Relaxed crystal structures

Na2Co3O6 (C2/m), relaxed in r2SCAN:
{"group": "C2/m", "cell": {"a": 4.891, "b": 8.47, "c": 5.551, "beta": 107.07}, "sites": [["Na", "4h", 0, 0.3333, 0.5], ["Co", "2b", 0, 0.5, 0], ["Co", "4g", 0, 0.1658, 0], ["O", "4i", 0.2295, 0, 0.1824], ["O", "8j", 0.226, 0.3323, 0.1812]]}

Na3Co4O8 (R-3m), relaxed in r2SCAN:
{"group": "R-3m", "cell": {"a": 5.679, "c": 15.784}, "sites": [["Na", "9e", 0.5, 0, 0], ["Co", "3b", 0, 0, 0.5], ["Co", "9d", 0.5, 0, 0.5], ["O", "6c", 0, 0, 0.2292], ["O", "18h", 0.4986, 0.5014, 0.2275]]}

NaCo2O4 (C2/m), relaxed in r2SCAN:
{"group": "C2/m", "cell": {"a": 10.929, "b": 2.826, "c": 4.814, "beta": 98.24}, "sites": [["Na", "2a", 0, 0, 0], ["Co", "4i", 0.248, 0, 0.7481], ["O", "4i", 0.3402, 0, 0.1097], ["O", "4i", 0.1629, 0, 0.3832]]}

NaNi2O4 (C2/m), relaxed in r2SCAN:
{"group": "C2/m", "cell": {"a": 11.027, "b": 2.89, "c": 4.789, "beta": 98.49}, "sites": [["Na", "2a", 0, 0, 0], ["Ni", "4i", 0.248, 0, 0.7478], ["O", "4i", 0.3409, 0, 0.1037], ["O", "4i", 0.1621, 0, 0.3862]]}

NaLaRu2O6 (R32), relaxed in r2SCAN:
{"group": "R32", "cell": {"a": 5.531, "c": 13.23}, "sites": [["Na", "3a", 0, 0, 0], ["La", "3b", 0, 0, 0.5], ["Ru", "6c", 0, 0, 0.2507], ["O", "9d", 0.5755, 0, 0], ["O", "9e", 0.4293, 0, 0.5]]}
